Relaxed structures from a DFT study of La in place of Hf at the 180° domain wall on (110) in polar orthorhombic (Pca21) Hf0.5Zr0.5O2

They can include metastable forms and reference structures, such as a clean host or a free molecule. Learned potentials proposed many of the starting structures, and made any amorphous part.

The defect with the wall at one place (Hf35LaO144Zr36, charge -1), relaxed in r2SCAN+rVV10:
216
Lattice="10.1258 0 0 5.0629 7.2776 0 0.0004 -2.2373 32.5797" pbc="T T T"
O 2.264 2.011 0.039
O 7.327 2.011 0.038
Zr 7.714 3.94 0.716
Zr 12.777 3.94 0.716
Zr 2.466 0.151 0.829
Zr 7.528 0.151 0.83
O 4.628 2.903 1.022
O 9.691 2.903 1.022
O 6.355 5.628 1.012
O 11.418 5.628 1.012
O 8.895 5.662 1.112
O 13.958 5.663 1.111
O 3.803 0.584 2.44
O 8.866 0.585 2.441
O 7.041 3.273 2.513
O 12.104 3.273 2.513
O 1.26 0.609 2.624
O 6.323 0.609 2.625
Hf 5.085 6.096 2.737
Hf 10.147 6.095 2.738
Hf 5.112 2.316 2.891
Hf 10.175 2.316 2.891
O 4.484 4.256 3.39
O 9.547 4.255 3.39
O 6.975 5.753 3.739
O 12.038 5.753 3.74
Zr 2.572 0.46 4.315
Zr 7.634 0.46 4.317
Zr 7.646 3.974 4.442
Zr 12.709 3.974 4.442
O 3.849 2.128 4.609
O 8.912 2.127 4.61
O 9.485 6.657 4.64
O 14.548 6.659 4.639
O 6.368 2.251 4.7
O 11.431 2.251 4.699
O 1.883 -0.145 6.117
O 6.947 -0.145 6.12
O 3.856 4.316 6.102
O 8.918 4.315 6.103
O 6.371 4.428 6.212
O 11.433 4.429 6.213
Hf 5.104 2.595 6.364
Hf 10.168 2.594 6.365
Hf 5.105 6.104 6.488
Hf 10.169 6.104 6.491
O 4.432 0.775 6.967
O 9.496 0.775 6.971
O 6.951 2.276 7.394
O 12.019 2.276 7.388
Zr 7.64 4.243 7.946
Zr 12.701 4.243 7.948
Zr 2.576 0.484 8.064
Zr 7.637 0.487 8.072
O 8.911 5.923 8.199
O 13.973 5.926 8.199
O 4.424 3.159 8.277
O 9.489 3.162 8.277
O 6.363 6.042 8.307
O 11.425 6.047 8.314
O 3.861 0.814 9.711
O 8.913 0.824 9.72
O 12.005 3.655 9.745
O 1.304 0.944 9.825
O 6.37 0.942 9.841
O 6.944 3.649 9.75
Hf 5.106 6.384 9.979
Hf 10.172 6.381 9.996
Hf 5.107 2.616 10.121
Hf 10.166 2.617 10.124
O 4.426 4.572 10.582
O 9.486 4.57 10.587
O 6.944 6.068 11.007
O 12.014 6.07 11.02
Zr 2.582 0.766 11.555
Zr 7.626 0.756 11.583
Zr 7.638 4.272 11.695
Zr 12.708 4.273 11.704
O 3.854 2.429 11.818
O 8.909 2.433 11.83
O 4.428 -0.327 11.914
O 9.469 -0.324 11.888
O 6.361 2.548 11.944
O 11.424 2.573 11.927
O 1.876 0.222 13.333
O 3.873 4.555 13.34
O 6.916 0.189 13.396
O 8.927 4.603 13.356
O 6.381 4.712 13.41
O 11.442 4.753 13.444
Hf 5.134 2.894 13.642
Hf 10.193 2.892 13.63
Hf 0.061 -0.878 13.698
Hf 5.115 -0.872 13.765
O 9.527 1.099 14.25
O 4.451 1.1 14.268
O 12.078 2.596 14.592
O 7 2.59 14.651
Zr 7.654 4.532 15.18
Zr 12.693 4.527 15.198
O 8.824 -1.038 15.258
Zr 2.575 0.779 15.319
O 1.384 -0.985 15.398
Zr 7.636 0.761 15.355
O 3.852 -1.04 15.456
O 6.333 -1.003 15.631
O 9.586 3.525 15.559
O 4.527 3.568 15.608
O 6.337 1.17 16.984
O 11.485 1.27 16.957
O 12.191 3.888 17.049
O 3.846 1.161 17.068
O 8.837 1.275 17.081
O 6.983 4.027 17.055
La 10.178 -0.801 17.263
Hf 5.019 -0.613 17.262
Hf 5.116 2.821 17.438
Hf 10.234 2.858 17.392
O 9.821 4.797 18.011
O 2.832 -0.898 18.149
O 7.721 -0.93 18.182
O 4.636 4.589 18.333
Zr 7.579 1.025 18.818
Zr 2.512 1.012 18.863
Zr 7.775 4.513 18.96
Zr 12.769 4.5 18.98
O 8.938 2.731 19.149
O 5.496 0.061 19.16
O 3.841 2.574 19.227
O 6.411 2.752 19.216
O 11.445 2.786 19.247
O 10.719 0.152 19.313
O 6.418 4.968 20.574
O 11.457 4.981 20.614
O 3.14 0.342 20.705
O 8.231 0.387 20.655
Hf 5.117 3.223 20.83
O 8.957 4.998 20.758
O 14.003 5.009 20.818
Hf 10.198 3.202 20.882
Hf 5.089 -0.554 21.028
Hf 10.168 -0.56 21.06
O 5.726 1.389 21.536
O 10.769 1.397 21.639
O 3.231 2.874 21.903
O 8.303 2.881 21.885
Zr 7.645 4.855 22.441
Zr 12.698 4.866 22.464
Zr 2.571 1.096 22.583
Zr 7.628 1.1 22.564
O 1.3 -0.764 22.782
O 6.363 -0.738 22.764
O 5.795 3.775 22.778
O 10.846 3.796 22.805
O 3.853 -0.646 22.87
O 8.899 -0.615 22.877
O 6.382 1.439 24.265
O 11.447 1.44 24.287
O 8.327 4.248 24.273
O 13.402 4.252 24.28
O 3.867 1.549 24.366
O 8.925 1.556 24.369
Hf 5.125 -0.279 24.498
Hf 10.183 -0.274 24.505
Hf 5.127 3.231 24.617
Hf 10.184 3.228 24.634
O 5.781 5.179 25.141
O 10.853 5.18 25.141
O 3.276 -0.592 25.555
O 8.337 -0.591 25.561
Zr 2.6 1.37 26.085
Zr 7.658 1.371 26.083
Zr 7.657 4.886 26.192
Zr 12.725 4.883 26.199
O 5.809 0.293 26.442
O 10.874 0.288 26.446
O 6.378 3.045 26.357
O 11.443 3.047 26.367
O 3.865 3.153 26.467
O 8.926 3.158 26.468
O 3.296 0.762 27.927
O 8.36 0.765 27.925
O 6.393 5.22 27.875
O 11.456 5.223 27.877
O 8.942 5.349 27.955
O 14.005 5.348 27.956
Hf 5.126 3.508 28.119
Hf 10.189 3.51 28.123
Hf 5.141 -0.264 28.26
Hf 10.203 -0.264 28.262
O 5.785 1.708 28.787
O 10.846 1.708 28.79
O 8.301 3.206 29.133
O 13.363 3.206 29.131
Zr 7.67 5.156 29.677
Zr 12.733 5.156 29.679
Zr 2.635 1.384 29.828
Zr 7.699 1.384 29.827
O 1.378 -0.413 29.944
O 6.441 -0.412 29.944
O 5.715 4.157 30.047
O 10.779 4.158 30.048
O 3.927 -0.395 30.143
O 8.99 -0.395 30.143
O 3.903 1.812 31.459
O 8.965 1.812 31.459
O 8.152 4.512 31.536
O 13.215 4.512 31.537
O 6.412 1.857 31.562
O 11.475 1.857 31.563
Hf 5.263 0.053 31.73
Hf 10.326 0.054 31.731
Hf 5.064 3.534 31.858
Hf 10.127 3.534 31.859
O 0.367 -1.818 32.486
O 5.429 -1.818 32.487

The defect with the wall at one place (Hf35LaO144Zr36, charge -1), relaxed in r2SCAN+rVV10:
216
Lattice="10.1258 0 0 5.0629 7.2776 0 0.0004 -2.2373 32.5797" pbc="T T T"
O 2.26 2.012 0.039
O 7.323 2.012 0.039
Zr 7.71 3.94 0.718
Zr 12.773 3.94 0.718
Zr 2.46 0.151 0.831
Zr 7.522 0.152 0.831
O 4.624 2.902 1.022
O 9.687 2.902 1.023
O 6.35 5.627 1.013
O 11.413 5.627 1.014
O 8.89 5.663 1.112
O 13.953 5.663 1.112
O 3.796 0.584 2.442
O 8.858 0.584 2.442
O 7.033 3.272 2.514
O 12.096 3.272 2.514
O 1.253 0.608 2.626
O 6.316 0.608 2.627
Hf 5.077 6.094 2.739
Hf 10.14 6.094 2.74
Hf 5.104 2.315 2.892
Hf 10.166 2.314 2.893
O 4.474 4.254 3.391
O 9.537 4.254 3.391
O 6.965 5.751 3.741
O 12.028 5.752 3.742
Zr 2.563 0.458 4.318
Zr 7.625 0.458 4.32
Zr 7.636 3.971 4.444
Zr 12.698 3.971 4.444
O 3.839 2.126 4.61
O 8.902 2.125 4.612
O 9.474 6.654 4.641
O 14.537 6.656 4.64
O 6.357 2.249 4.702
O 11.42 2.249 4.702
O 1.869 -0.148 6.12
O 6.932 -0.147 6.122
O 3.844 4.313 6.104
O 8.906 4.312 6.106
O 6.358 4.425 6.216
O 11.42 4.426 6.216
Hf 5.091 2.592 6.366
Hf 10.155 2.591 6.367
Hf 5.091 6.101 6.491
Hf 10.155 6.101 6.495
O 4.416 0.771 6.968
O 9.48 0.772 6.972
O 6.936 2.272 7.398
O 12.003 2.272 7.392
Zr 7.625 4.239 7.952
Zr 12.685 4.239 7.952
Zr 2.56 0.481 8.069
Zr 7.621 0.483 8.074
O 8.895 5.919 8.201
O 13.957 5.922 8.2
O 4.408 3.155 8.278
O 9.473 3.157 8.28
O 6.348 6.04 8.312
O 11.409 6.043 8.317
O 3.844 0.809 9.713
O 8.897 0.82 9.72
O 11.984 3.65 9.747
O 1.287 0.939 9.834
O 6.352 0.937 9.845
O 6.924 3.647 9.754
Hf 5.086 6.379 9.982
Hf 10.152 6.375 10
Hf 5.088 2.612 10.123
Hf 10.147 2.613 10.128
O 4.401 4.566 10.581
O 9.461 4.564 10.59
O 6.916 6.059 11.019
O 11.989 6.062 11.024
Zr 2.562 0.758 11.564
Zr 7.606 0.753 11.584
Zr 7.615 4.27 11.706
Zr 12.686 4.269 11.705
O 3.833 2.422 11.817
O 8.887 2.431 11.833
O 4.402 -0.341 11.914
O 9.445 -0.336 11.89
O 6.34 2.554 11.948
O 11.403 2.572 11.937
O 1.851 0.218 13.336
O 3.846 4.546 13.34
O 6.882 0.195 13.38
O 8.896 4.603 13.367
O 6.355 4.703 13.444
O 11.419 4.739 13.466
Hf 5.099 2.884 13.641
Hf 10.157 2.886 13.633
Hf 0.042 -0.884 13.702
Hf 5.088 -0.878 13.773
O 4.403 1.08 14.245
O 9.481 1.086 14.23
O 12.01 2.575 14.636
O 6.937 2.584 14.68
Zr 7.629 4.53 15.219
Zr 12.661 4.513 15.212
Zr 2.57 0.776 15.338
Zr 7.62 0.774 15.347
O 13.878 6.214 15.271
O 1.381 -0.961 15.41
O 8.923 6.211 15.499
O 6.346 -0.956 15.598
O 4.422 3.49 15.599
O 9.513 3.494 15.554
O 3.854 1.086 17.019
O 8.825 1.257 17.005
O 6.345 1.195 17.106
O 11.485 1.29 17.082
O 12.004 3.93 17.056
O 6.852 3.998 17.064
La 10.147 -0.772 17.27
Hf 5.107 -0.64 17.294
Hf 10.146 2.868 17.409
Hf 5.061 2.823 17.45
O 9.553 4.823 17.952
O 4.37 4.62 18.168
O 2.216 -0.93 18.316
O 7.066 -0.942 18.272
Zr 2.562 1.003 18.849
Zr 7.613 1.021 18.86
Zr 7.625 4.503 19.009
Zr 12.619 4.475 19.009
O 8.845 2.746 19.14
O 4.631 0.044 19.217
O 3.763 2.613 19.211
O 6.294 2.738 19.296
O 11.336 2.739 19.305
O 9.519 0.123 19.368
O 6.324 4.965 20.622
O 2.074 0.376 20.731
O 7.121 0.403 20.746
O 8.885 5.012 20.746
O 11.383 4.959 20.658
O 13.931 4.997 20.786
Hf 4.955 3.203 20.893
Hf 10.033 3.19 20.919
Hf 5.172 -0.579 21.046
Hf 10.219 -0.59 21.073
O 4.779 1.339 21.696
O 9.897 1.348 21.762
O 7.974 2.925 21.798
O 12.996 2.924 21.825
Zr 7.585 4.856 22.463
Zr 12.633 4.856 22.482
Zr 2.695 1.063 22.587
Zr 7.77 1.071 22.599
O 3.876 -0.74 22.794
O 8.934 -0.732 22.808
O 5.611 3.811 22.785
O 10.651 3.837 22.804
O 1.342 -0.711 22.906
O 6.4 -0.694 22.893
O 6.438 1.501 24.226
O 11.499 1.502 24.235
O 8.243 4.187 24.284
O 13.319 4.188 24.291
O 3.914 1.527 24.401
O 8.974 1.529 24.417
Hf 5.146 -0.263 24.5
Hf 10.212 -0.26 24.509
Hf 5.124 3.235 24.648
Hf 10.184 3.234 24.657
O 5.736 5.174 25.18
O 10.805 5.176 25.179
O 3.254 -0.598 25.52
O 8.317 -0.598 25.527
Zr 2.606 1.38 26.08
Zr 7.663 1.379 26.086
Zr 7.651 4.889 26.194
Zr 12.719 4.887 26.198
O 5.81 0.305 26.425
O 10.879 0.303 26.43
O 6.381 3.042 26.389
O 11.446 3.042 26.395
O 3.865 3.155 26.476
O 8.926 3.162 26.477
O 3.294 0.76 27.92
O 8.358 0.761 27.921
O 6.393 5.232 27.881
O 11.456 5.234 27.881
O 8.942 5.353 27.954
O 14.005 5.352 27.955
Hf 5.128 3.514 28.125
Hf 10.191 3.516 28.126
Hf 5.142 -0.259 28.258
Hf 10.206 -0.26 28.26
O 5.779 1.706 28.79
O 10.839 1.706 28.794
O 8.298 3.208 29.134
O 13.36 3.208 29.133
Zr 7.672 5.16 29.678
Zr 12.734 5.16 29.678
Zr 2.634 1.387 29.826
Zr 7.698 1.386 29.828
O 1.379 -0.41 29.945
O 6.442 -0.409 29.945
O 3.93 -0.391 30.137
O 8.992 -0.391 30.138
O 5.715 4.159 30.05
O 10.779 4.16 30.051
O 3.9 1.812 31.459
O 8.963 1.812 31.46
O 8.152 4.516 31.538
O 13.214 4.516 31.538
O 6.41 1.858 31.562
O 11.473 1.858 31.563
Hf 5.262 0.055 31.73
Hf 10.325 0.055 31.731
Hf 5.06 3.534 31.86
Hf 10.123 3.534 31.86
O 0.365 -1.818 32.487
O 5.428 -1.817 32.488
